Relaxed structures from a DFT study of a free-standing 1.18 nm thick (001) film of NbAs (I41md); 8 atomic layers, unlike faces with the top one Nb-terminated

They can include metastable forms, forms that only their symmetry keeps from distorting, and reference structures, such as a clean host or a free molecule. Many lattices were held, and may come from another functional.

A film (4 As and 4 Nb atoms), relaxed in PBEsol:
8
Lattice="3.4692 0 0 0 3.4692 0 0 0 24.8" pbc="T T F"
As 0 1.735 7.578
Nb 1.735 0 8.534
As 0 0 10.491
Nb 1.735 1.735 11.449
As 1.735 0 13.399
Nb 0 1.735 14.343
As 1.735 1.735 16.321
Nb 0 0 17.085

A film (4 As and 4 Nb atoms), relaxed in r2SCAN:
8
Lattice="3.4692 0 0 0 3.4692 0 0 0 24.8" pbc="T T F"
As 0 1.735 7.466
Nb 1.735 0 8.467
As 0 0 10.448
Nb 1.735 1.735 11.444
As 1.735 0 13.415
Nb 0 1.735 14.396
As 1.735 1.735 16.397
Nb 0 0 17.166

A film (4 As and 4 Nb atoms, net moment 1.6 μB), relaxed in r2SCAN:
8
Lattice="3.4692 0 0 0 3.4692 0 0 0 24.8" pbc="T T F"
As 0 1.735 7.465
Nb 1.735 0 8.468
As 0 0 10.446
Nb 1.735 1.735 11.437
As 1.735 0 13.41
Nb 0 1.735 14.398
As 1.735 1.735 16.407
Nb 0 0 17.169
